Relaxed structures from a DFT study of the aqueous cleavage of the Si-Si bond of SiH(OSiH3)(SiH3)-SiH3 (a cluster model of silicon's native oxide) by HF2⁻; 3 further explicit waters

They can include metastable forms and fragments. Learned potentials proposed many of the starting structures.

The reactants' complex (2 F, 17 H, 4 O and 4 Si atoms, charge -1, singlet), relaxed in B3LYP-D4 in a continuum of water:
27
pbc="F F F"
Si -1.723 -1.307 0.522
O -0.12 -0.919 0.344
Si 1.131 -1.174 -0.735
Si 0.768 0.006 -2.74
Si 1.349 -3.476 -1.173
F -1.344 1.931 3.469
F -2.707 2.488 1.723
O -1.277 2.361 -0.599
O 0.843 0.855 2.406
O 1.355 2.646 0.393
H -2.172 -0.737 1.809
H -1.865 -2.783 0.533
H -2.51 -0.747 -0.6
H 2.361 -0.676 -0.066
H 1.698 -0.528 -3.772
H 1.009 1.463 -2.594
H -0.627 -0.211 -3.206
H 2.543 -3.698 -2.032
H 1.511 -4.249 0.087
H 0.148 -3.983 -1.888
H -2.045 2.215 2.586
H -1.8 2.403 0.23
H -0.345 2.463 -0.307
H 0.037 1.237 2.833
H 0.502 0.16 1.813
H 2.03 2.25 -0.179
H 1.252 2.01 1.145

The products' complex (2 F, 17 H, 4 O and 4 Si atoms, charge -1, singlet), relaxed in B3LYP-D4 in a continuum of water:
27
pbc="F F F"
Si -0.049 -0.211 -2.715
O 0.356 -0.159 -1.112
Si 1.327 -1.197 -0.188
Si 3.661 -0.939 -0.36
Si -2.753 -0.938 0.106
F 1.29 -2.417 -1.451
F 1.369 0.015 1.11
O 0.002 0.423 3.451
O -0.302 2.325 0.004
O -1.722 2.354 2.345
H -0.957 -1.337 -3.031
H -0.754 1.062 -3.003
H 1.159 -0.293 -3.571
H 0.63 -2.126 0.734
H 4.341 -1.386 0.892
H 4.023 0.498 -0.539
H 4.298 -1.689 -1.481
H -2.206 -2.145 -0.557
H -4.142 -1.219 0.554
H -2.779 0.192 -0.854
H -1.925 -0.588 1.28
H 0.502 0.215 2.635
H -0.795 2.716 -0.733
H -2.605 1.989 2.18
H -0.045 1.428 -0.311
H -0.654 1.09 3.15
H -1.27 2.338 1.464

An intermediate (2 F, 17 H, 4 O and 4 Si atoms, charge -1, singlet), relaxed in B3LYP-D4 in a continuum of water:
27
pbc="F F F"
Si 0.233 -1.817 -2.661
O 0.62 -1.252 -1.175
Si -0.315 -0.969 0.353
Si -1.34 -3.076 0.535
Si -1.598 0.819 -0.477
F 0.798 4.582 0.388
F -1.207 -0.592 2.006
O 1.735 2.485 1.148
O 2.228 0.964 -1.075
O 0.076 1.472 3.065
H 0.802 -3.172 -2.885
H -1.244 -1.902 -2.833
H 0.777 -0.906 -3.701
H 0.941 -0.725 1.101
H -2.823 -2.947 0.612
H -1.045 -3.994 -0.603
H -0.906 -3.776 1.778
H -1.379 2.075 0.295
H -3.055 0.515 -0.377
H -1.324 1.134 -1.91
H 1.178 3.692 0.702
H 1.132 2.045 1.802
H 1.857 1.867 0.382
H 1.688 0.141 -1.174
H 2.002 1.504 -1.848
H -0.423 0.684 2.736
H 0.594 1.147 3.817

An intermediate (2 F, 17 H, 4 O and 4 Si atoms, charge -1, singlet), relaxed in B3LYP-D4 in a continuum of water:
27
pbc="F F F"
Si 3.321 0.778 -0.917
O 2.155 1.364 0.086
Si 0.773 1.093 0.925
Si 0.897 -0.88 2.185
Si -2.91 0.161 2.142
F 0.757 2.341 1.991
F -2.675 0.051 -2.571
O -0.042 0.304 -3.23
O 0.536 -1.048 -0.938
O -2.174 -1.299 -0.692
H 3.71 -0.596 -0.521
H 4.494 1.675 -0.803
H 2.841 0.776 -2.318
H -0.403 1.337 0.072
H -0.264 -1.773 1.962
H 2.138 -1.609 1.807
H 0.984 -0.562 3.635
H -1.64 0.778 2.729
H -3.293 -0.653 3.377
H -3.831 1.351 2.412
H 0.242 1.227 -3.146
H -2.477 -0.558 -1.699
H 1.082 -1.832 -1.098
H 0.439 -0.596 -1.815
H -1.015 0.319 -3.082
H -1.182 -1.31 -0.673
H -2.464 -0.839 0.179
